Relaxed structures from a DFT study of interstitial H at the Σ5 (310)[001] symmetric tilt grain boundary in θ-CuAl2

They can include metastable forms and reference structures, such as a clean host or a free molecule. Learned potentials proposed many of the starting structures, and made any amorphous part.

A periodic cell (Al112Cu56H), relaxed in r2SCAN with the first 28 atoms held:
169
Lattice="9.5995 0 0 -2.3999 9.4891 0 0 0 26.7024" pbc="T T T"
Cu 1.197 1.057 0
Cu 3.603 1.057 0
Cu 5.996 1.057 0
Cu 8.403 1.057 0
Al 0 3.394 0
Al 4.8 3.394 0
Al 2.4 5.23 0
Al 7.2 5.23 0
Al 0 6.384 0
Al 4.8 6.384 0
Al 2.4 8.301 0
Al 7.2 8.301 0
Al 0 8.804 1.514
Al 4.8 8.804 1.514
Al 2.4 2.554 1.641
Al 7.2 2.554 1.641
Cu -1.173 4.744 1.987
Cu 1.174 4.744 1.987
Cu 3.627 4.744 1.987
Cu 5.973 4.744 1.987
Cu -1.173 4.744 24.716
Cu 1.174 4.744 24.716
Cu 3.627 4.744 24.716
Cu 5.973 4.744 24.716
Al 2.4 2.554 25.062
Al 7.2 2.554 25.062
Al 0 8.804 25.188
Al 4.8 8.804 25.188
Al 0 0.732 2.244
Al 4.799 0.732 2.242
Al 2.398 6.949 2.273
Al 7.198 6.949 2.275
Al -0.006 3.117 3.517
Al 4.797 3.116 3.517
Al -0.003 6.306 3.616
Al 4.797 6.306 3.616
Cu -1.2 8.566 3.789
Cu 1.191 8.568 3.788
Cu 3.6 8.567 3.786
Cu 5.991 8.567 3.789
Al 2.397 1.312 4.076
Al 7.197 1.313 4.077
Al 2.397 4.502 4.215
Al 7.197 4.502 4.215
Al 2.384 6.944 5.372
Al 7.185 6.941 5.378
Al -0.008 0.6 5.464
Al 4.793 0.6 5.462
Cu 1.191 2.836 5.728
Cu 3.59 2.834 5.73
Cu 5.993 2.837 5.731
Cu 8.389 2.835 5.733
Al -0.023 5.085 5.999
Al 4.79 5.084 5.997
Al -0.015 8.299 6.05
Al 4.786 8.296 6.046
Al 2.381 1.204 7.297
Al 7.181 1.202 7.295
Al 2.382 4.44 7.309
Al 7.183 4.418 7.345
Cu -1.224 6.671 7.616
Cu 1.171 6.673 7.606
Cu 3.579 6.673 7.602
Cu 5.976 6.665 7.614
Al 2.371 8.906 7.889
Al 7.175 8.903 7.89
Al -0.023 2.55 7.963
Al 4.786 2.551 7.963
Al -0.035 4.992 9.113
Al 4.775 4.995 9.114
Al -0.031 8.195 9.276
Al 4.769 8.183 9.271
Cu 1.177 0.942 9.577
Cu 3.564 0.946 9.579
Cu 5.977 0.925 9.558
Cu 8.364 0.922 9.557
Al 2.369 3.197 9.655
Al 7.17 3.195 9.724
Al 2.371 6.408 9.804
Al 7.173 6.368 9.836
Al -0.066 2.534 11.057
Al 4.802 2.538 11.06
Al 2.368 8.767 11.111
Al 7.165 8.756 11.104
Cu 1.181 4.783 11.324
Cu 3.552 4.782 11.321
Cu 5.989 4.743 11.378
Cu 8.344 4.738 11.378
Al -0.038 6.946 11.709
Al 4.772 6.95 11.717
Al 7.168 0.704 11.848
Al 2.366 0.694 11.864
H 2.366 3.708 11.879
Al 0.002 4.174 13.343
Al 4.727 4.193 13.344
Al 7.16 6.091 13.35
Al -0.01 1.186 13.364
Al 4.743 1.191 13.368
Al 7.161 3.115 13.398
Al 2.366 6.13 13.376
Cu -1.245 8.412 13.354
Cu 1.171 8.422 13.355
Cu 3.565 8.445 13.356
Cu 5.967 8.44 13.353
Al 2.368 2.943 13.845
Al 7.166 0.681 14.877
Al 2.365 0.505 14.961
Al -0.047 6.922 15.001
Al 4.775 6.933 14.993
Cu 1.186 4.742 15.339
Cu 3.542 4.746 15.341
Cu 5.99 4.733 15.322
Cu 8.338 4.725 15.319
Al 2.388 8.738 15.613
Al 7.139 8.737 15.615
Al -0.042 2.523 15.658
Al 4.775 2.529 15.658
Al 7.171 6.347 16.872
Al 2.368 6.358 16.881
Al 2.364 3.162 16.983
Al 7.166 3.182 16.978
Cu 1.168 0.898 17.176
Cu 3.57 0.902 17.177
Cu 5.975 0.911 17.155
Cu 8.36 0.911 17.159
Al -0.027 8.158 17.443
Al 4.771 8.164 17.439
Al -0.036 4.976 17.568
Al 4.771 4.979 17.567
Al -0.021 2.541 18.741
Al 4.782 2.544 18.74
Al 2.374 8.872 18.833
Al 7.165 8.869 18.832
Cu -1.224 6.64 19.093
Cu 1.174 6.635 19.093
Cu 3.576 6.641 19.092
Cu 5.974 6.637 19.09
Al 2.38 1.181 19.426
Al 7.178 1.187 19.418
Al 2.384 4.398 19.357
Al 7.184 4.398 19.36
Al -0.019 5.065 20.707
Al 4.781 5.066 20.704
Al -0.013 8.269 20.657
Al 4.786 8.275 20.652
Cu 1.192 2.825 20.973
Cu 3.589 2.821 20.971
Cu 5.991 2.825 20.974
Cu 8.388 2.819 20.974
Al -0.006 0.587 21.243
Al 4.795 0.588 21.243
Al 2.386 6.926 21.328
Al 7.183 6.926 21.328
Al 2.398 4.491 22.489
Al 7.197 4.49 22.489
Al 2.393 1.3 22.627
Al 7.193 1.301 22.629
Cu -1.199 8.556 22.916
Cu 1.193 8.558 22.918
Cu 3.601 8.557 22.913
Cu 5.992 8.558 22.917
Al 0 6.299 23.084
Al 4.8 6.299 23.083
Al -0.004 3.115 23.186
Al 4.795 3.114 23.186
Al 2.398 6.945 24.431
Al 7.198 6.944 24.431
Al 0.001 0.726 24.458
Al 4.802 0.725 24.457

A periodic cell (Al112Cu56H), relaxed in r2SCAN with the first 28 atoms held:
169
Lattice="9.5995 0 0 -2.3999 9.4891 0 0 0 26.7024" pbc="T T T"
Cu 1.197 1.057 0
Cu 3.603 1.057 0
Cu 5.996 1.057 0
Cu 8.403 1.057 0
Al 0 3.394 0
Al 4.8 3.394 0
Al 2.4 5.23 0
Al 7.2 5.23 0
Al 0 6.384 0
Al 4.8 6.384 0
Al 2.4 8.301 0
Al 7.2 8.301 0
Al 0 8.804 1.514
Al 4.8 8.804 1.514
Al 2.4 2.554 1.641
Al 7.2 2.554 1.641
Cu -1.173 4.744 1.987
Cu 1.174 4.744 1.987
Cu 3.627 4.744 1.987
Cu 5.973 4.744 1.987
Cu -1.173 4.744 24.716
Cu 1.174 4.744 24.716
Cu 3.627 4.744 24.716
Cu 5.973 4.744 24.716
Al 2.4 2.554 25.062
Al 7.2 2.554 25.062
Al 0 8.804 25.188
Al 4.8 8.804 25.188
Al 0.001 0.733 2.242
Al 4.8 0.736 2.241
Al 2.399 6.949 2.272
Al 7.198 6.95 2.273
Al -0.006 3.118 3.518
Al 4.796 3.12 3.521
Al -0.004 6.309 3.612
Al 4.798 6.309 3.612
Cu -1.2 8.568 3.785
Cu 1.191 8.572 3.782
Cu 3.6 8.57 3.781
Cu 5.991 8.569 3.786
Al 2.397 1.313 4.077
Al 7.197 1.314 4.079
Al 2.397 4.499 4.213
Al 7.196 4.5 4.215
Al 2.385 6.944 5.356
Al 7.185 6.942 5.37
Al -0.007 0.599 5.462
Al 4.792 0.601 5.46
Cu 1.192 2.835 5.729
Cu 3.59 2.834 5.733
Cu 5.993 2.836 5.737
Cu 8.389 2.834 5.736
Al -0.021 5.079 5.993
Al 4.79 5.079 5.992
Al -0.018 8.306 6.04
Al 4.789 8.305 6.04
Al 2.383 1.21 7.303
Al 7.182 1.209 7.305
Al 2.383 4.424 7.328
Al 7.183 4.414 7.353
Cu -1.225 6.67 7.604
Cu 1.17 6.673 7.576
Cu 3.584 6.675 7.574
Cu 5.979 6.668 7.606
Al 2.375 8.906 7.883
Al 7.176 8.91 7.881
Al -0.017 2.562 7.969
Al 4.782 2.554 7.973
Al -0.038 5.007 9.109
Al 4.782 5.003 9.108
Al -0.035 8.201 9.239
Al 4.777 8.201 9.24
Cu 1.177 0.938 9.565
Cu 3.569 0.929 9.575
Cu 5.977 0.929 9.572
Cu 8.368 0.94 9.564
Al 2.374 3.197 9.708
Al 7.17 3.205 9.747
Al 2.374 6.399 9.739
Al 7.173 6.379 9.827
Al -0.028 2.546 11.068
Al 4.767 2.544 11.079
Al 2.37 8.736 11.107
Al 7.167 8.774 11.11
Cu 1.166 4.766 11.304
Cu 3.571 4.764 11.299
Cu 5.992 4.764 11.386
Cu 8.346 4.762 11.389
Al -0.089 6.984 11.684
Al 4.828 6.985 11.69
Al 7.168 0.71 11.85
Al 2.372 0.703 11.854
H 2.368 5.584 12.099
Al 0 4.156 13.348
Al 4.734 4.201 13.35
Al -0.016 1.193 13.363
Al 4.754 1.186 13.364
Al 7.158 3.115 13.393
Al 7.165 6.098 13.371
Cu -1.244 8.432 13.363
Cu 1.161 8.436 13.352
Cu 3.575 8.452 13.353
Cu 5.974 8.455 13.361
Al 2.379 2.991 13.667
Al 2.369 6.275 13.764
Al 2.369 0.582 14.938
Al 7.167 0.69 14.88
Al -0.09 6.929 15.014
Al 4.825 6.939 15.009
Cu 5.996 4.726 15.334
Cu 8.338 4.716 15.328
Cu 1.179 4.725 15.36
Cu 3.554 4.73 15.366
Al 2.378 8.748 15.616
Al 7.153 8.748 15.62
Al -0.03 2.516 15.659
Al 4.769 2.522 15.653
Al 7.174 6.348 16.88
Al 2.371 6.361 16.89
Al 2.368 3.155 16.986
Al 7.167 3.175 16.982
Cu 1.172 0.9 17.179
Cu 3.57 0.899 17.178
Cu 5.976 0.909 17.156
Cu 8.364 0.913 17.163
Al -0.028 8.159 17.449
Al 4.777 8.166 17.446
Al -0.036 4.976 17.579
Al 4.778 4.977 17.581
Al -0.017 2.54 18.745
Al 4.783 2.54 18.744
Al 2.375 8.873 18.837
Al 7.17 8.87 18.833
Cu -1.221 6.639 19.1
Cu 1.176 6.635 19.098
Cu 3.579 6.643 19.096
Cu 5.977 6.638 19.096
Al 2.382 1.18 19.43
Al 7.179 1.187 19.42
Al 2.387 4.395 19.359
Al 7.187 4.396 19.364
Al -0.017 5.063 20.71
Al 4.783 5.064 20.708
Al -0.011 8.268 20.661
Al 4.788 8.274 20.656
Cu 1.194 2.823 20.978
Cu 3.591 2.819 20.976
Cu 5.993 2.823 20.977
Cu 8.391 2.818 20.976
Al -0.003 0.586 21.244
Al 4.797 0.588 21.246
Al 2.388 6.926 21.331
Al 7.186 6.926 21.332
Al 2.399 4.49 22.49
Al 7.199 4.489 22.489
Al 2.395 1.299 22.631
Al 7.195 1.299 22.63
Cu -1.197 8.556 22.918
Cu 1.194 8.557 22.92
Cu 3.603 8.556 22.915
Cu 5.994 8.558 22.918
Al 0.001 6.3 23.085
Al 4.8 6.299 23.084
Al -0.003 3.115 23.189
Al 4.797 3.114 23.189
Al 2.4 6.945 24.432
Al 7.198 6.945 24.432
Al 0.002 0.724 24.459
Al 4.802 0.722 24.459

A slab (Al112Cu56H), relaxed in r2SCAN with the first 28 atoms held:
169
Lattice="9.5995 0 0 -2.3999 9.4891 0 0 0 38.23" pbc="T T F"
Cu -1.171 4.779 16.171
Cu 1.175 4.779 16.171
Cu 3.628 4.779 16.171
Cu 5.974 4.779 16.171
Al 2.402 2.585 16.505
Al 7.201 2.585 16.505
Al 0.002 8.845 16.641
Al 4.801 8.845 16.641
Al 0.002 6.408 18.136
Al 4.801 6.408 18.136
Cu 1.198 1.093 18.152
Cu 3.605 1.093 18.152
Cu 5.998 1.093 18.152
Cu 8.405 1.093 18.152
Al 0.002 3.423 18.158
Al 4.801 3.423 18.158
Al 2.402 5.254 18.166
Al 7.201 5.254 18.166
Al 2.402 8.339 18.163
Al 7.201 8.339 18.163
Al 0.002 8.835 19.67
Al 4.801 8.835 19.67
Al 2.402 2.576 19.808
Al 7.201 2.576 19.808
Cu -1.171 4.767 20.154
Cu 1.176 4.767 20.154
Cu 3.628 4.767 20.154
Cu 5.975 4.767 20.154
H 7.208 4.807 5.57
Al 2.406 0.139 6.529
Al 7.216 0.128 6.525
Al 0.054 6.933 6.625
Al 4.752 6.932 6.625
Cu -1.195 4.769 6.682
Cu 6.013 4.771 6.681
Cu 1.199 4.749 6.799
Cu 3.618 4.749 6.802
Al 0.004 2.642 7.205
Al 4.814 2.644 7.208
Al 7.214 8.747 7.159
Al 2.411 8.765 7.155
Al 2.408 6.33 8.299
Al 7.212 6.34 8.316
Al 2.405 3.221 8.367
Al 7.209 3.255 8.375
Cu 1.211 0.986 8.626
Cu 3.605 0.989 8.628
Cu 6.014 0.995 8.624
Cu 8.403 0.993 8.62
Al -0.032 5.055 8.988
Al 4.86 5.057 8.988
Al 0.012 8.27 9
Al 4.81 8.273 8.999
Al 0.002 2.615 10.168
Al 4.802 2.618 10.17
Al 2.41 8.93 10.275
Al 7.21 8.934 10.277
Cu 1.214 6.684 10.535
Cu 3.61 6.684 10.531
Cu -1.187 6.697 10.555
Cu 6.011 6.699 10.554
Al 2.409 4.449 10.784
Al 7.209 4.456 10.782
Al 2.404 1.233 10.876
Al 7.204 1.229 10.88
Al 4.803 5.125 12.149
Al 0.009 8.325 12.112
Al 4.805 8.323 12.112
Al 0.007 5.125 12.151
Cu 1.2 2.881 12.402
Cu 3.604 2.881 12.405
Cu 6.003 2.881 12.407
Cu 8.398 2.882 12.41
Al 0 0.633 12.685
Al 4.803 0.628 12.681
Al 2.411 6.978 12.774
Al 7.21 6.976 12.78
Al 2.399 4.539 13.938
Al 7.198 4.543 13.942
Al 2.401 1.348 14.062
Al 7.199 1.345 14.063
Cu -1.196 8.603 14.37
Cu 1.198 8.599 14.365
Cu 3.605 8.599 14.367
Cu 6 8.6 14.368
Al -0.003 6.339 14.539
Al 4.803 6.337 14.538
Al 0.001 3.157 14.628
Al 4.803 3.156 14.629
Al -0.001 0.769 15.91
Al 4.798 0.767 15.909
Al 2.4 6.985 15.893
Al 7.2 6.983 15.893
Al 0.001 0.749 20.408
Al 4.801 0.748 20.407
Al 2.401 6.972 20.434
Al 7.2 6.972 20.434
Al 0.004 3.139 21.678
Al 4.804 3.138 21.677
Al 0.001 6.321 21.791
Al 4.802 6.321 21.792
Cu -1.194 8.581 21.954
Cu 1.199 8.581 21.957
Cu 3.606 8.581 21.953
Cu 5.999 8.581 21.957
Al 2.402 1.327 22.243
Al 7.203 1.328 22.243
Al 2.401 4.531 22.382
Al 7.2 4.53 22.38
Al 0.005 0.617 23.629
Al 4.805 0.616 23.63
Al 2.408 6.955 23.565
Al 7.207 6.954 23.565
Cu 1.206 2.86 23.894
Cu 3.603 2.862 23.892
Cu 6.006 2.86 23.894
Cu 8.402 2.863 23.893
Al 0.005 5.107 24.183
Al 4.805 5.107 24.183
Al 0.003 8.298 24.217
Al 4.803 8.297 24.217
Al 2.409 1.218 25.433
Al 7.208 1.218 25.433
Al 2.406 4.425 25.535
Al 7.206 4.425 25.535
Cu -1.19 6.675 25.813
Cu 1.207 6.675 25.809
Cu 3.61 6.674 25.812
Cu 6.008 6.674 25.809
Al 7.208 8.914 26.049
Al 0.007 2.602 26.123
Al 4.807 2.602 26.124
Al 2.409 8.914 26.05
Al 0.01 5.012 27.338
Al 4.81 5.013 27.338
Al 0.013 8.229 27.451
Al 4.812 8.229 27.451
Cu 1.215 0.977 27.671
Cu 3.606 0.977 27.67
Cu 6.015 0.977 27.672
Cu 8.406 0.977 27.67
Al 2.407 3.211 27.942
Al 7.207 3.211 27.943
Al 2.407 6.376 28.046
Al 7.206 6.376 28.047
Al 0.007 2.526 29.245
Al 4.807 2.526 29.245
Al 2.413 8.835 29.191
Al 7.212 8.836 29.191
Cu -1.187 4.747 29.588
Cu 1.203 4.747 29.586
Cu 3.612 4.747 29.588
Cu 6.003 4.747 29.588
Al 2.41 0.629 29.931
Al 7.209 0.629 29.932
Al 0.007 6.982 29.865
Al 4.806 6.981 29.864
Al 2.407 6.385 31.03
Al 7.206 6.387 31.029
Al 2.412 3.05 31.087
Al 7.212 3.05 31.088
Cu -1.202 8.52 31.42
Cu 1.218 8.518 31.419
Cu 3.597 8.518 31.42
Cu 6.018 8.518 31.419
Al 0.004 1.197 31.629
Al 4.806 1.196 31.63
Al 0.013 3.913 31.703
Al 4.812 3.912 31.703

A slab (Al112Cu56H), relaxed in r2SCAN with the first 28 atoms held:
169
Lattice="9.5995 0 0 -2.3999 9.4891 0 0 0 38.23" pbc="T T F"
Cu -1.171 4.779 16.171
Cu 1.175 4.779 16.171
Cu 3.628 4.779 16.171
Cu 5.974 4.779 16.171
Al 2.402 2.585 16.505
Al 7.201 2.585 16.505
Al 0.002 8.845 16.641
Al 4.801 8.845 16.641
Al 0.002 6.408 18.136
Al 4.801 6.408 18.136
Cu 1.198 1.093 18.152
Cu 3.605 1.093 18.152
Cu 5.998 1.093 18.152
Cu 8.405 1.093 18.152
Al 0.002 3.423 18.158
Al 4.801 3.423 18.158
Al 2.402 5.254 18.166
Al 7.201 5.254 18.166
Al 2.402 8.339 18.163
Al 7.201 8.339 18.163
Al 0.002 8.835 19.67
Al 4.801 8.835 19.67
Al 2.402 2.576 19.808
Al 7.201 2.576 19.808
Cu -1.171 4.767 20.154
Cu 1.176 4.767 20.154
Cu 3.628 4.767 20.154
Cu 5.975 4.767 20.154
H 2.41 1.367 5.123
Al 2.409 0.38 6.381
Al 7.208 0.106 6.523
Al 0.009 7.056 6.546
Al 4.824 6.933 6.59
Cu -1.171 4.829 6.796
Cu 1.198 4.837 6.796
Cu 3.619 4.8 6.821
Cu 6.011 4.789 6.814
Al 2.349 8.768 7.126
Al 7.274 8.768 7.129
Al 0.011 2.696 7.207
Al 4.812 2.673 7.209
Al 2.405 3.248 8.347
Al 7.215 3.241 8.348
Al 2.39 6.395 8.317
Al 7.238 6.391 8.315
Cu 1.217 1.003 8.58
Cu 3.599 0.995 8.587
Cu 6.014 0.986 8.61
Cu 8.402 0.993 8.6
Al 0.016 5.098 9.033
Al 4.818 5.087 9.04
Al 0.009 8.246 8.983
Al 4.81 8.25 8.975
Al 0.003 2.614 10.157
Al 4.804 2.603 10.165
Al 2.4 8.935 10.248
Al 7.218 8.939 10.244
Cu -1.189 6.693 10.586
Cu 1.215 6.694 10.588
Cu 3.606 6.713 10.556
Cu 6.02 6.714 10.558
Al 2.406 1.238 10.847
Al 2.412 4.453 10.762
Al 7.211 4.453 10.764
Al 7.207 1.229 10.866
Al 4.806 5.127 12.139
Al 0.009 8.341 12.107
Al 4.808 8.336 12.117
Al 0.008 5.118 12.163
Cu 1.207 2.876 12.396
Cu 3.602 2.882 12.402
Cu 6.005 2.882 12.399
Cu 8.403 2.877 12.4
Al 0.004 0.631 12.674
Al 4.805 0.635 12.677
Al 2.413 6.972 12.791
Al 7.21 6.972 12.791
Al 2.401 4.534 13.944
Al 7.2 4.533 13.943
Al 7.203 1.349 14.064
Al 2.403 1.351 14.067
Cu -1.192 8.604 14.364
Cu 1.201 8.603 14.364
Cu 3.606 8.605 14.37
Cu 6.001 8.602 14.369
Al 4.802 6.34 14.54
Al 0.003 3.159 14.623
Al 4.802 3.151 14.627
Al 0.002 6.34 14.55
Al 0.001 0.771 15.907
Al 4.799 0.771 15.908
Al 2.402 6.985 15.892
Al 7.201 6.984 15.891
Al 0.001 0.748 20.406
Al 4.8 0.749 20.407
Al 2.401 6.972 20.434
Al 7.2 6.972 20.435
Al 0.005 3.14 21.677
Al 4.804 3.14 21.677
Al 0.002 6.321 21.791
Al 4.801 6.321 21.792
Cu -1.194 8.582 21.955
Cu 1.199 8.582 21.957
Cu 3.606 8.582 21.954
Cu 5.999 8.582 21.958
Al 2.404 1.329 22.244
Al 7.203 1.329 22.244
Al 2.401 4.532 22.381
Al 7.201 4.532 22.381
Al 0.005 0.619 23.631
Al 4.805 0.618 23.631
Al 2.408 6.956 23.565
Al 7.207 6.956 23.564
Cu 1.206 2.862 23.894
Cu 3.604 2.865 23.893
Cu 6.006 2.862 23.893
Cu 8.403 2.865 23.892
Al 0.005 5.109 24.183
Al 4.804 5.11 24.184
Al 0.003 8.3 24.217
Al 4.803 8.3 24.217
Al 2.409 1.221 25.433
Al 7.209 1.221 25.433
Al 2.407 4.427 25.535
Al 7.206 4.427 25.535
Cu -1.19 6.677 25.812
Cu 1.207 6.677 25.809
Cu 3.61 6.677 25.813
Cu 6.007 6.677 25.809
Al 0.008 2.606 26.123
Al 4.807 2.606 26.123
Al 2.409 8.916 26.052
Al 7.209 8.916 26.052
Al 0.01 5.015 27.339
Al 4.81 5.015 27.339
Al 0.013 8.232 27.451
Al 4.813 8.232 27.451
Cu 1.215 0.981 27.672
Cu 3.607 0.981 27.67
Cu 6.015 0.981 27.672
Cu 8.406 0.981 27.67
Al 2.407 3.215 27.944
Al 7.207 3.215 27.943
Al 2.407 6.379 28.047
Al 7.206 6.379 28.046
Al 0.007 2.53 29.246
Al 4.807 2.53 29.246
Al 2.413 8.839 29.19
Al 7.213 8.84 29.19
Cu -1.187 4.751 29.589
Cu 1.204 4.751 29.588
Cu 3.613 4.751 29.589
Cu 6.003 4.751 29.587
Al 2.411 0.634 29.932
Al 7.21 0.634 29.932
Al 0.007 6.985 29.865
Al 4.806 6.985 29.865
Al 2.407 6.388 31.032
Al 7.206 6.39 31.03
Al 2.412 3.054 31.09
Al 7.212 3.055 31.09
Cu -1.202 8.523 31.419
Cu 1.219 8.522 31.419
Cu 3.598 8.523 31.42
Cu 6.019 8.523 31.419
Al 0.007 1.201 31.631
Al 4.807 1.201 31.63
Al 0.014 3.918 31.704
Al 4.813 3.918 31.704

A slab (Al112Cu56H), relaxed in r2SCAN with the first 28 atoms held:
169
Lattice="9.5995 0 0 -2.3999 9.4891 0 0 0 38.23" pbc="T T F"
Cu -1.171 4.779 16.171
Cu 1.175 4.779 16.171
Cu 3.628 4.779 16.171
Cu 5.974 4.779 16.171
Al 2.402 2.585 16.505
Al 7.201 2.585 16.505
Al 0.002 8.845 16.641
Al 4.801 8.845 16.641
Al 0.002 6.408 18.136
Al 4.801 6.408 18.136
Cu 1.198 1.093 18.152
Cu 3.605 1.093 18.152
Cu 5.998 1.093 18.152
Cu 8.405 1.093 18.152
Al 0.002 3.423 18.158
Al 4.801 3.423 18.158
Al 2.402 5.254 18.166
Al 7.201 5.254 18.166
Al 2.402 8.339 18.163
Al 7.201 8.339 18.163
Al 0.002 8.835 19.67
Al 4.801 8.835 19.67
Al 2.402 2.576 19.808
Al 7.201 2.576 19.808
Cu -1.171 4.767 20.154
Cu 1.176 4.767 20.154
Cu 3.628 4.767 20.154
Cu 5.975 4.767 20.154
Al 2.414 0.142 6.518
Al 7.213 0.142 6.518
Al 0.013 6.917 6.59
Al 4.811 6.917 6.59
Cu -1.176 4.75 6.793
Cu 1.204 4.75 6.79
Cu 3.623 4.749 6.792
Cu 6.003 4.75 6.79
Al 2.415 8.763 7.139
Al 7.214 8.763 7.139
Al 0.013 2.618 7.184
Al 4.812 2.618 7.184
Al 2.41 3.215 8.348
Al 7.21 3.215 8.348
Al 2.415 6.343 8.287
Al 7.214 6.343 8.287
Cu 1.216 0.979 8.628
Cu 3.606 0.979 8.628
Cu 6.015 0.979 8.628
Cu 8.406 0.979 8.628
Al 0.018 5.066 9.022
Al 4.818 5.066 9.022
Al 0.013 8.247 8.976
Al 4.812 8.248 8.976
Al 0.005 2.604 10.167
Al 4.805 2.604 10.167
Al 2.412 8.931 10.277
Al 7.212 8.931 10.276
Cu -1.189 6.697 10.546
Cu 1.218 6.698 10.548
Cu 3.611 6.697 10.547
Cu 6.018 6.698 10.548
Al 2.413 4.452 10.76
Al 7.212 4.451 10.759
Al 2.407 1.226 10.88
Al 7.207 1.226 10.88
Al 0.008 5.128 12.143
Al 4.808 5.128 12.143
Al 0.009 8.324 12.115
Al 4.809 8.324 12.115
Cu 1.206 2.885 12.401
Cu 3.603 2.886 12.403
Cu 6.006 2.886 12.4
Cu 8.403 2.886 12.403
Al 0.005 0.638 12.689
Al 4.804 0.638 12.689
Al 2.412 6.974 12.778
Al 7.212 6.974 12.778
Al 2.4 4.54 13.943
Al 7.201 4.54 13.943
Al 2.403 1.351 14.065
Al 7.203 1.351 14.065
Cu -1.193 8.602 14.368
Cu 1.201 8.6 14.369
Cu 3.607 8.602 14.369
Cu 6.001 8.6 14.369
Al 0.002 6.339 14.54
Al 4.802 6.339 14.54
Al 0.003 3.155 14.628
Al 4.803 3.156 14.627
Al 0 0.77 15.909
Al 4.799 0.771 15.908
Al 2.402 6.984 15.893
Al 7.202 6.984 15.893
Al 4.801 0.749 20.408
Al 0.003 0.75 20.406
Al 2.399 6.971 20.434
Al 7.203 6.973 20.435
Al 0.005 3.141 21.679
Al 4.804 3.14 21.679
Al 0 6.32 21.792
Al 4.8 6.322 21.787
Cu -1.193 8.585 21.961
Cu 1.199 8.579 21.957
Cu 3.606 8.58 21.951
Cu 6 8.583 21.952
Al 2.404 1.329 22.245
Al 7.203 1.329 22.248
Al 2.402 4.532 22.384
Al 7.201 4.534 22.379
Al 0.003 0.62 23.633
Al 4.805 0.618 23.624
Al 2.407 6.956 23.57
Al 7.211 6.957 23.561
Cu 1.206 2.861 23.895
Cu 3.602 2.862 23.9
Cu 6.005 2.864 23.892
Cu 8.404 2.872 23.896
Al 0.008 5.112 24.185
Al 4.798 5.109 24.174
Al 0.006 8.294 24.224
Al 4.804 8.297 24.208
Al 2.403 1.218 25.437
Al 7.208 1.217 25.417
Al 2.403 4.422 25.548
Al 7.205 4.432 25.533
Cu -1.189 6.672 25.822
Cu 1.205 6.668 25.825
Cu 3.607 6.674 25.817
Cu 6.006 6.677 25.785
Al 2.388 8.911 26.04
Al 0.007 2.619 26.13
Al 4.803 2.604 26.126
Al 7.21 8.913 26.059
Al 4.807 5.022 27.332
Al 0.01 5.019 27.38
Al 4.818 8.232 27.431
Al 0.001 8.219 27.483
Cu 5.999 0.961 27.635
Cu 8.4 0.989 27.65
Cu 1.213 0.989 27.684
Cu 3.589 0.981 27.672
Al 7.206 3.205 27.939
Al 2.401 3.229 27.971
Al 7.208 6.381 28.043
Al 2.403 6.382 28.067
Al 4.803 2.531 29.235
Al 7.205 8.836 29.175
Al 2.369 8.853 29.193
Al -0.002 2.525 29.255
Cu 6.011 4.749 29.517
Cu 1.201 4.745 29.636
Cu 3.629 4.778 29.623
Cu 8.39 4.758 29.666
Al 4.817 7.003 29.828
Al 7.176 0.598 29.869
Al -0.06 6.961 29.93
Al 2.397 0.703 29.982
Al 7.189 2.967 31.001
Al 2.395 6.438 31.025
Al 2.538 3.141 31.201
Al 7.041 6.246 31.294
Cu -1.257 8.485 31.418
Cu 5.981 8.512 31.382
Cu 1.185 8.571 31.427
Cu 3.562 8.568 31.414
Al -0.058 1.165 31.623
Al 4.827 1.314 31.651
Al 0.021 3.844 31.723
Al 4.964 4.191 31.755
H 5.941 5.429 32.562
